Relaxed crystal structures

CuVO4 (C2/c), relaxed in r2SCAN+U:
{"group": "C2/c", "cell": {"a": 7.943, "b": 5.786, "c": 7.803, "beta": 94.59}, "sites": [["Cu", "4c", 0.25, 0.25, 0], ["V", "4e", 0, 0.442, 0.25], ["O", "8f", 0.0427, 0.2711, 0.0783], ["O", "8f", 0.1743, 0.6086, 0.303]]}

CuVO4 (C2/c), relaxed in r2SCANh:
{"group": "C2/c", "cell": {"a": 8.401, "b": 4.897, "c": 8.423, "beta": 90.75}, "sites": [["Cu", "4c", 0.25, 0.25, 0], ["V", "4e", 0, 0.4792, 0.25], ["O", "8f", 0.0637, 0.2742, 0.1004], ["O", "8f", 0.1517, 0.6829, 0.314]]}

AgVO4 (C2/c), relaxed in r2SCAN+U:
{"group": "C2/c", "cell": {"a": 8.365, "b": 5.694, "c": 8.21, "beta": 94.06}, "sites": [["Ag", "4c", 0.25, 0.25, 0], ["V", "4e", 0, 0.4361, 0.25], ["O", "8f", 0.0354, 0.2628, 0.0846], ["O", "8f", 0.1664, 0.6054, 0.2934]]}

Y4NiV3O16 (C222), relaxed in r2SCAN+U:
{"group": "C222", "cell": {"a": 10.057, "b": 6.3, "c": 10.058}, "sites": [["Ni", "2a", 0, 0, 0], ["V", "2c", 0.5, 0, 0.5], ["V", "4k", 0.25, 0.25, 0.7505], ["Y", "2b", 0, 0.5, 0], ["Y", "2d", 0, 0, 0.5], ["Y", "4k", 0.25, 0.25, 0.2491], ["O", "8l", 0.0871, 0.1858, 0.0883], ["O", "8l", 0.5926, 0.1733, 0.5921], ["O", "8l", 0.1608, 0.4286, 0.8417], ["O", "8l", 0.3436, 0.4224, 0.6587]]}

Y4CuV3O16 (C222), relaxed in r2SCAN+U:
{"group": "C222", "cell": {"a": 10.049, "b": 6.31, "c": 10.158}, "sites": [["Cu", "2a", 0, 0, 0], ["V", "2c", 0.5, 0, 0.5], ["V", "4k", 0.25, 0.25, 0.7495], ["Y", "2b", 0, 0.5, 0], ["Y", "2d", 0, 0, 0.5], ["Y", "4k", 0.25, 0.25, 0.2528], ["O", "8l", 0.0944, 0.1882, 0.0923], ["O", "8l", 0.5922, 0.1736, 0.5911], ["O", "8l", 0.158, 0.4235, 0.8404], ["O", "8l", 0.3428, 0.4234, 0.658]]}

K2CuV2O8 (P21212), relaxed in r2SCAN+U:
{"group": "P2_12_12", "cell": {"a": 8.438, "b": 8.239, "c": 5.814}, "sites": [["K", "4c", 0.3134, 0.1456, 0.509], ["Cu", "2a", 0, 0, 0.1232], ["V", "4c", 0.1373, 0.3521, -0.0242], ["O", "2b", 0, 0.5, 0.8606], ["O", "4c", 0.1431, 0.3633, 0.2576], ["O", "4c", 0.0845, 0.1651, 0.8913], ["O", "4c", 0.3168, 0.3891, 0.8375], ["O", "2a", 0, 0, 0.4337]]}

K2CuV2O8 (P21), relaxed in r2SCAN+U:
{"group": "P2_1", "cell": {"a": 8.435, "b": 8.389, "c": 5.714, "beta": 91.37}, "sites": [["K", "2a", 0.0831, 0.1456, 0.5116], ["K", "2a", 0.39, 0.7876, 0.492], ["Cu", "2a", 0.7238, -0.0708, 0.1106], ["V", "2a", 0.8963, 0.334, 0.998], ["V", "2a", 0.6202, 0.611, 0.9625], ["O", "2a", 0.7887, 0.5016, 0.8671], ["O", "2a", 0.8893, 0.3504, 0.285], ["O", "2a", 0.6068, 0.6029, 0.2465], ["O", "2a", 0.8059, 0.1708, 0.9057], ["O", "2a", 0.6341, 0.8075, 0.8708], ["O", "2a", 0.0911, 0.3206, 0.8945], ["O", "2a", 0.4614, 0.5264, 0.8116], ["O", "2a", 0.8053, -0.0019, 0.3787]]}

Na2CuV2O8 (P21), relaxed in r2SCAN+U:
{"group": "P2_1", "cell": {"a": 8.158, "b": 8.317, "c": 5.068, "beta": 94.01}, "sites": [["Na", "2a", 0.0833, 0.1456, 0.5163], ["Na", "2a", 0.3915, 0.8032, 0.4932], ["Cu", "2a", 0.7318, -0.0652, 0.1167], ["V", "2a", 0.8872, 0.3374, 0.9917], ["V", "2a", 0.6171, 0.6247, 0.9479], ["O", "2a", 0.7905, 0.5145, 0.8414], ["O", "2a", 0.8776, 0.3514, 0.3156], ["O", "2a", 0.6129, 0.6193, 0.2691], ["O", "2a", 0.7799, 0.1813, 0.8785], ["O", "2a", 0.6176, 0.8231, 0.8449], ["O", "2a", 0.0904, 0.3051, 0.9014], ["O", "2a", 0.4506, 0.5362, 0.7773], ["O", "2a", 0.8424, 0.0001, 0.4069]]}

Na2CuV2O8 (P21), relaxed in r2SCAN+U:
{"group": "P2_1", "cell": {"a": 8.324, "b": 8.006, "c": 5.706, "beta": 98.82}, "sites": [["Na", "2a", 0.0958, 0.1456, 0.51], ["Na", "2a", 0.3845, 0.5876, 0.3655], ["Cu", "2a", 0.7373, -0.0245, 0.1575], ["V", "2a", 0.9192, 0.3665, 0.9818], ["V", "2a", 0.6323, 0.649, 0.9529], ["O", "2a", 0.8001, 0.5461, 0.8562], ["O", "2a", 0.9803, 0.3924, 0.2666], ["O", "2a", 0.6336, 0.6241, 0.2378], ["O", "2a", 0.8046, 0.1966, 0.9365], ["O", "2a", 0.641, 0.8617, 0.8927], ["O", "2a", 0.0819, 0.3437, 0.8182], ["O", "2a", 0.4587, 0.5694, 0.7889], ["O", "2a", 0.8268, 0.0752, 0.42]]}

Cs2CuV2O8 (P21), relaxed in r2SCAN+U:
{"group": "P2_1", "cell": {"a": 8.389, "b": 9.185, "c": 6.406, "beta": 88.58}, "sites": [["Cs", "2a", 0.0533, 0.14, 0.5232], ["Cs", "2a", 0.41, 0.8202, 0.525], ["Cu", "2a", 0.6971, -0.0599, 0.1118], ["V", "2a", 0.9178, 0.3719, 0.9828], ["V", "2a", 0.6393, 0.6278, 0.9931], ["O", "2a", 0.8232, 0.5454, 0.9186], ["O", "2a", 0.9194, 0.3593, 0.2391], ["O", "2a", 0.6137, 0.6188, 0.2458], ["O", "2a", 0.8128, 0.2409, 0.8802], ["O", "2a", 0.6397, 0.8091, 0.9106], ["O", "2a", 0.1087, 0.3614, 0.8554], ["O", "2a", 0.4957, 0.5316, 0.8618], ["O", "2a", 0.7465, 0.0429, 0.3312]]}

K2CuV2O8 (P21), relaxed in r2SCANh:
{"group": "P2_1", "cell": {"a": 8.414, "b": 8.403, "c": 5.694, "beta": 91.23}, "sites": [["K", "2a", 0.0792, 0.1456, 0.5137], ["K", "2a", 0.3904, 0.7921, 0.494], ["Cu", "2a", 0.7225, -0.0679, 0.1118], ["V", "2a", 0.8976, 0.3378, 0.9971], ["V", "2a", 0.6216, 0.6139, 0.9633], ["O", "2a", 0.7901, 0.5055, 0.8686], ["O", "2a", 0.8916, 0.3532, 0.2836], ["O", "2a", 0.6083, 0.6062, 0.2466], ["O", "2a", 0.8073, 0.176, 0.9052], ["O", "2a", 0.6355, 0.8089, 0.8723], ["O", "2a", 0.0911, 0.3279, 0.89], ["O", "2a", 0.4632, 0.5287, 0.8144], ["O", "2a", 0.7976, 0.0045, 0.3816]]}

K2CuV2O8 (P21), relaxed in r2SCAN+U:
{"group": "P2_1", "cell": {"a": 8.91, "b": 8.798, "c": 5.398, "beta": 91.71}, "sites": [["K", "2a", 0.1182, 0.16, 0.4967], ["K", "2a", 0.4035, 0.7942, 0.5074], ["Cu", "2a", 0.7197, -0.037, 0.025], ["V", "2a", 0.9112, 0.3508, -0.0154], ["V", "2a", 0.6192, 0.5987, -0.0279], ["O", "2a", 0.7748, 0.4864, 0.867], ["O", "2a", 0.9127, 0.3427, 0.2866], ["O", "2a", 0.6106, 0.5931, 0.2764], ["O", "2a", 0.76, 0.1666, 0.914], ["O", "2a", 0.9115, 0.1681, 0.8268], ["O", "2a", 0.648, 0.7798, 0.8698], ["O", "2a", 0.0818, 0.404, 0.883], ["O", "2a", 0.4603, 0.5282, 0.8293]]}

K2CuV2O8 (Pc), relaxed in r2SCAN+U:
{"group": "Pc", "cell": {"a": 5.488, "b": 9.045, "c": 8.463, "beta": 84.95}, "sites": [["K", "2a", 0.96, 0.9239, 0.36], ["K", "2a", -0.035, 0.6124, 0.6961], ["Cu", "2a", 0.3751, 0.7656, 0.0097], ["V", "2a", 0.4108, 0.1201, 0.1467], ["V", "2a", 0.5258, 0.372, 0.8572], ["O", "2a", 0.3459, 0.2494, -0.0063], ["O", "2a", 0.7075, 0.1092, 0.1634], ["O", "2a", 0.8049, 0.388, 0.9065], ["O", "2a", 0.2884, 0.9551, 0.0966], ["O", "2a", 0.5517, 0.7218, 0.1827], ["O", "2a", 0.2486, 0.1731, 0.3194], ["O", "2a", 0.3543, 0.5584, 0.9397], ["O", "2a", 0.4266, 0.5455, 0.7696]]}
